Relaxed structures from a DFT study of the gas-phase reaction Al(CH3CH(CH3)O)(CH3)2 + Si(OH)(NH2)3 → Al(OSi(NH2)3)(CH3)2 + CH3CH(CH3)OH; second reactant: a molecular model of a silanol on nitride, surface modeled: silicon nitride

They can include metastable forms and fragments. Learned potentials proposed many of the starting structures.

A free molecule (1 Al, 2 C, 12 H, 3 N, 1 O and 1 Si atoms, singlet), relaxed in ωB97X-D3(BJ):
20
pbc="F F F"
Al -0.524 -0.833 0.607
C -1.216 -0.449 2.4
H -0.592 -0.898 3.193
H -2.235 -0.853 2.534
H -1.279 0.635 2.603
C -0.044 -2.654 0.057
H 0.482 -2.677 -0.914
H 0.605 -3.157 0.795
H -0.94 -3.289 -0.06
N -0.169 2.757 -0.811
H 0.446 3.486 -1.128
H -1.022 3.093 -0.395
Si 0.111 1.1 -1.029
N 1.132 0.351 0.289
H 1.993 -0.097 -0.005
H 1.356 0.989 1.045
N 1.019 0.905 -2.466
H 0.709 1.401 -3.288
H 1.351 -0.015 -2.721
O -1.181 0.205 -0.707

The products' complex (1 Al, 5 C, 20 H, 3 N, 2 O and 1 Si atoms, singlet), relaxed in ωB97X-D3(BJ):
32
pbc="F F F"
Al 0.766 1.329 0.545
C 0.6 3.237 0.122
H 0.557 3.419 -0.966
H -0.312 3.677 0.563
H 1.452 3.821 0.514
C 0.702 0.775 2.436
H 0.873 -0.308 2.568
H 1.494 1.288 3.011
H -0.251 1.023 2.938
C -3.155 0.417 -0.689
H -3.102 1.418 -1.141
H -3.058 -0.334 -1.491
H -4.144 0.293 -0.221
C -2.051 0.24 0.344
H -2.148 1.012 1.124
C -2.049 -1.138 0.994
H -1.238 -1.213 1.732
H -3.004 -1.322 1.509
H -1.917 -1.925 0.232
O -0.777 0.497 -0.276
N 0.458 -1.16 -1.941
H 0.201 -2.105 -2.201
H 0.488 -0.601 -2.787
Si 1.95 -1.049 -0.97
N 3.419 -1.315 -1.789
H 3.702 -2.199 -2.174
H 4.021 -0.55 -2.043
N 1.724 -2.375 0.103
H 0.851 -2.458 0.604
H 2.494 -2.624 0.706
O 1.949 0.453 -0.416
H -0.496 -0.225 -0.941
